Relaxed structures from a DFT study of a free-standing (101) film of 3 cation layers cut from tetragonal (P42/nmc) Hf0.5Zr0.5O2; indexed on a 3.6 × 3.6 × 5.2 Å cell, Hf and Zr in alternate planes, bare

They can include metastable forms, forms that only their symmetry keeps from distorting, and reference structures, such as a clean host or a free molecule. Many lattices were held, and may come from another functional. Learned potentials proposed many of the starting structures, and made any amorphous part.

A film (6 Hf, 24 O and 6 Zr atoms), relaxed in r2SCAN+rVV10:
36
Lattice="7.1594 0 0 3.5797 6.2971 0 0 0 21.5" pbc="T T F"
O 3.559 0.248 6.996
O 7.138 0.247 6.995
O 5.358 3.742 7.171
O 8.937 3.742 7.171
Hf 3.568 4.652 7.814
Hf 7.148 4.652 7.814
Zr 1.785 1.402 7.904
Zr 5.364 1.402 7.903
O 3.57 2.343 8.476
O 7.15 2.342 8.476
O 5.352 5.822 8.722
O 8.932 5.822 8.722
O 3.569 4.458 9.896
O 7.147 4.458 9.895
O 1.78 1.648 10.112
O 5.36 1.649 10.112
Hf 3.569 2.557 10.699
Hf 7.149 2.556 10.698
Zr 5.356 5.635 10.799
Zr 8.936 5.635 10.8
O 3.566 0.273 11.391
O 7.145 0.274 11.391
O 5.364 3.724 11.599
O 8.944 3.724 11.599
O 3.58 2.369 12.772
O 7.16 2.37 12.771
O 5.355 5.878 13.014
O 8.935 5.878 13.014
Hf 3.557 0.492 13.567
Hf 7.137 0.494 13.567
Zr 5.362 3.535 13.703
Zr 8.943 3.535 13.703
O 3.57 4.5 14.325
O 7.15 4.501 14.325
O 1.798 1.63 14.505
O 5.38 1.63 14.505

A film (6 Hf, 24 O and 6 Zr atoms), relaxed in r2SCAN+rVV10:
36
Lattice="7.1594 0 0 3.5797 6.2971 0 0 0 22" pbc="T T F"
O 10.203 6.127 6.984
O 5.375 4.098 7.26
O 3.501 0.177 7.417
O 9.085 3.541 7.388
Hf 7.221 4.357 7.962
Zr 5.432 0.998 8.055
O 7.129 2.203 8.094
Hf 3.638 4.583 8.101
Zr 1.978 1.54 8.167
O 3.831 2.386 8.723
O 8.869 5.53 9.093
O 4.873 6.082 9.114
O 6.734 4.118 9.924
O 1.804 2.134 10.223
O 5.651 1.511 10.322
O 3.55 4.381 10.412
Hf 3.807 2.377 10.856
Zr 5.463 5.444 10.971
O 3.598 0.25 11.112
Zr 9.148 5.741 11.116
Hf 7.24 2.543 11.19
O 0.27 0.369 11.737
O 5.36 3.525 11.99
O 8.445 4.065 12.109
O 3.141 2.231 12.839
O 5.642 5.774 13.249
O 5.408 0.103 13.262
O 7.119 2.348 13.33
Hf 0.297 0.346 13.81
Zr 8.913 3.483 14.029
Hf 3.649 0.717 14.067
Zr 5.543 3.681 14.06
O 3.553 4.637 14.412
O 7.307 4.544 14.813
O 1.761 1.5 14.898
O 4.789 2.085 15.016
